Relaxed structures: Pnma SrNbO3(010) on P63/mmc Ru(10-10)

3 cells of SrNbO3(010) on 8 of Ru(10-10), with [100] along [1-210]; the film is strained by +0.1% and −4.9% in the plane and +1.8% along its normal. The learned potential PET-MAD placed the film on the substrate, for up to three pairs of terminations. DFT then relaxed up to 6 Å on each side of the interface, with the rest of the substrate held and the rest of the film rigid, and the same atoms of each slab alone.

The interface (18 Nb, 54 O, 80 Ru and 18 Sr atoms), relaxed in r2SCAN+rVV10:
170
Lattice="5.3983 0 0 0 17.0677 0 0 0 35.84" pbc="T T F"
Ru 0.001 3.196 6.786
Ru 2.7 3.196 6.786
Ru 0.001 7.463 6.786
Ru 2.7 7.463 6.786
Ru 0.001 11.73 6.786
Ru 2.7 11.73 6.786
Ru 0.001 15.996 6.786
Ru 2.7 15.996 6.786
Ru 1.352 1.063 7.447
Ru 4.051 1.063 7.447
Ru 1.352 5.33 7.447
Ru 4.051 5.33 7.447
Ru 1.352 9.597 7.447
Ru 4.051 9.597 7.447
Ru 1.352 13.863 7.447
Ru 4.051 13.863 7.447
Ru 1.349 3.199 8.971
Ru 4.048 3.199 8.971
Ru 1.349 7.466 8.971
Ru 4.048 7.466 8.971
Ru 1.349 11.732 8.971
Ru 4.048 11.732 8.971
Ru 1.349 15.999 8.971
Ru 4.048 15.999 8.971
Ru 0 1.065 9.74
Ru 2.699 1.065 9.74
Ru 0 5.332 9.74
Ru 2.699 5.332 9.74
Ru 0 9.598 9.74
Ru 2.699 9.598 9.74
Ru 0 13.865 9.74
Ru 2.699 13.865 9.74
Ru 2.698 3.2 11.325
Ru 5.397 3.2 11.325
Ru 2.698 7.466 11.325
Ru 5.397 7.466 11.325
Ru 2.698 11.733 11.325
Ru 5.397 11.733 11.325
Ru 2.698 16 11.325
Ru 5.397 16 11.325
Ru 1.349 1.06 12.088
Ru 4.048 1.061 12.088
Ru 1.349 5.338 12.088
Ru 4.048 5.338 12.088
Ru 1.349 9.594 12.088
Ru 4.048 9.594 12.088
Ru 1.349 13.872 12.088
Ru 4.049 13.872 12.088
Ru 1.378 3.2 13.645
Ru 4.02 3.2 13.645
Ru 1.321 11.732 13.645
Ru 4.077 11.732 13.645
Ru 1.349 7.466 13.698
Ru 4.048 7.466 13.698
Ru 1.35 16 13.698
Ru 4.049 16 13.698
Ru 0 1.063 14.414
Ru 0 5.335 14.414
Ru 2.699 9.597 14.414
Ru 2.7 13.868 14.414
Ru 2.7 1.056 14.455
Ru 2.699 5.344 14.456
Ru 0 9.588 14.455
Ru 0 13.876 14.455
Ru 0 3.202 15.875
Ru 2.699 3.202 15.901
Ru 0 11.73 15.901
Ru 2.699 11.729 15.875
Ru 0 7.447 16.003
Ru 2.699 7.484 16.003
Ru 0 16.018 16.003
Ru 2.7 15.982 16.002
Ru 1.361 1.103 16.738
Ru 4.039 1.102 16.739
Ru 1.361 5.304 16.745
Ru 4.036 5.302 16.745
Ru 1.337 9.629 16.745
Ru 4.06 9.628 16.745
Ru 1.34 13.829 16.74
Ru 4.06 13.828 16.739
Nb 0.004 3.2 18.358
Nb 2.703 11.729 18.358
Nb 2.7 0.187 18.742
Nb 0 14.741 18.743
O 4.07 1.746 18.825
O 1.337 1.752 18.819
O 4.062 4.643 18.81
O 1.333 4.653 18.811
Nb 2.702 6.204 18.764
Nb 0.003 8.724 18.763
O 1.363 10.286 18.811
O 4.032 10.276 18.811
O 1.372 13.182 18.825
O 4.037 13.177 18.818
O 1.342 16.005 19.432
O 4.042 15.992 19.432
O 1.355 7.467 19.471
O 4.054 7.461 19.471
Sr 2.707 3.175 20.537
Sr 0.008 11.753 20.537
Sr 5.396 0.533 20.762
Sr 5.398 5.854 20.782
Sr 2.699 9.075 20.782
Sr 2.697 14.395 20.762
O 2.696 0.618 20.976
O 0.026 3.239 21
O 2.706 5.675 20.994
O 0.007 9.253 20.994
O 2.726 11.688 21
O 5.395 14.309 20.976
O 1.118 7.247 22.822
O 3.817 7.679 22.823
Nb 2.7 0.38 22.894
Nb 5.398 3.193 22.937
Nb 2.698 6.03 22.898
Nb 5.397 8.897 22.898
Nb 2.699 11.734 22.937
Nb 0.001 14.547 22.895
O 1.087 1.534 22.976
O 3.808 2.03 22.965
O 1.109 12.896 22.964
O 3.785 13.393 22.977
O 1.589 15.77 22.956
O 4.289 16.224 22.955
O 1.545 4.414 23.139
O 4.283 4.84 23.109
O 1.584 10.086 23.109
O 4.245 10.512 23.139
Sr 0.042 0.375 24.96
O 2.683 0.506 25.007
O 5.381 3.038 25.006
Sr 2.74 3.176 24.964
Sr 0.042 6.064 24.96
O 2.683 6.195 25.007
O 5.381 8.727 25.006
Sr 2.74 8.865 24.964
Sr 0.042 11.753 24.96
O 2.683 11.884 25.007
O 5.381 14.417 25.006
Sr 2.74 14.555 24.964
O 1.615 4.35 26.932
O 4.316 4.886 26.93
O 1.615 10.04 26.932
O 4.316 10.575 26.93
O 1.615 15.729 26.932
O 4.316 16.264 26.93
Nb 2.69 0.356 27.065
Nb 5.388 3.192 27.065
Nb 2.69 6.045 27.065
Nb 5.388 8.881 27.065
Nb 2.69 11.735 27.065
Nb 5.388 14.57 27.065
O 1.066 1.509 27.16
O 3.764 2.038 27.163
O 1.066 7.198 27.16
O 3.764 7.727 27.163
O 1.066 12.887 27.16
O 3.764 13.416 27.163
Sr 5.343 0.267 29.03
Sr 2.643 3.283 29.033
Sr 5.343 5.957 29.03
Sr 2.643 8.972 29.033
Sr 5.343 11.646 29.03
Sr 2.643 14.661 29.033
O 2.705 0.138 29.099
O 0.004 3.397 29.098
O 2.705 5.828 29.099
O 0.004 9.086 29.098
O 2.705 11.517 29.099
O 0.004 14.775 29.098

The strained slab of Pnma SrNbO3(010) alone (18 Nb, 54 O and 18 Sr atoms), relaxed in r2SCAN+rVV10:
90
Lattice="5.3983 0 0 0 17.0677 0 0 0 24" pbc="T T F"
O 1.323 4.629 6.857
O 4.023 4.608 6.859
O 1.323 10.319 6.857
O 4.023 10.297 6.859
O 1.323 16.008 6.857
O 4.023 15.987 6.859
Nb 2.683 0.341 6.968
O 1.343 1.782 6.976
O 4.042 1.766 6.975
Nb 5.382 3.207 6.968
Nb 2.683 6.031 6.968
O 1.343 7.471 6.976
O 4.042 7.455 6.975
Nb 5.382 8.896 6.968
Nb 2.683 11.72 6.968
O 4.042 13.145 6.975
O 1.343 13.16 6.977
Nb 5.382 14.585 6.968
Sr 5.377 0.344 8.82
Sr 2.678 3.205 8.82
Sr 5.377 6.033 8.82
Sr 2.678 8.894 8.82
Sr 5.377 11.722 8.82
Sr 2.678 14.583 8.82
O 2.697 0.243 8.928
O 5.396 3.303 8.928
O 2.697 5.932 8.928
O 5.396 8.992 8.928
O 2.697 11.621 8.928
O 5.396 14.681 8.928
O 1.087 1.522 10.872
O 3.786 2.022 10.872
O 1.087 7.211 10.872
O 3.786 7.712 10.872
O 1.087 12.9 10.872
O 3.786 13.401 10.872
Nb 2.699 0.354 10.968
Nb 5.397 3.191 10.968
O 1.601 4.374 11.041
O 4.301 4.86 11.04
Nb 2.699 6.043 10.968
Nb 5.397 8.88 10.968
O 1.601 10.063 11.041
O 4.301 10.549 11.04
Nb 2.699 11.732 10.968
Nb 5.397 14.569 10.968
O 1.601 15.752 11.041
O 4.301 16.238 11.04
Sr 0.046 0.372 12.979
O 2.687 0.504 13.026
O 5.385 3.036 13.025
Sr 2.744 3.174 12.983
Sr 0.046 6.062 12.979
O 2.687 6.193 13.026
O 5.385 8.725 13.025
Sr 2.744 8.863 12.983
Sr 0.046 11.751 12.979
O 2.687 11.882 13.026
O 5.385 14.414 13.025
Sr 2.744 14.552 12.983
O 4.32 4.884 14.949
O 4.32 10.573 14.949
O 4.32 16.262 14.949
O 1.619 4.348 14.951
O 1.619 10.037 14.951
O 1.619 15.727 14.951
Nb 2.694 0.354 15.084
Nb 5.392 3.19 15.084
Nb 2.694 6.043 15.084
Nb 5.392 8.879 15.084
Nb 2.694 11.732 15.084
Nb 5.392 14.568 15.084
O 1.07 1.507 15.179
O 3.767 2.035 15.182
O 1.07 7.196 15.179
O 3.767 7.725 15.182
O 1.07 12.885 15.179
O 3.767 13.414 15.182
Sr 5.346 0.265 17.049
Sr 5.346 5.954 17.049
Sr 5.346 11.643 17.049
O 2.708 0.136 17.118
Sr 2.647 3.281 17.052
O 0.008 3.395 17.117
O 2.708 5.825 17.118
Sr 2.647 8.97 17.052
O 0.008 9.084 17.117
O 2.708 11.514 17.118
Sr 2.647 14.659 17.052
O 0.008 14.773 17.117
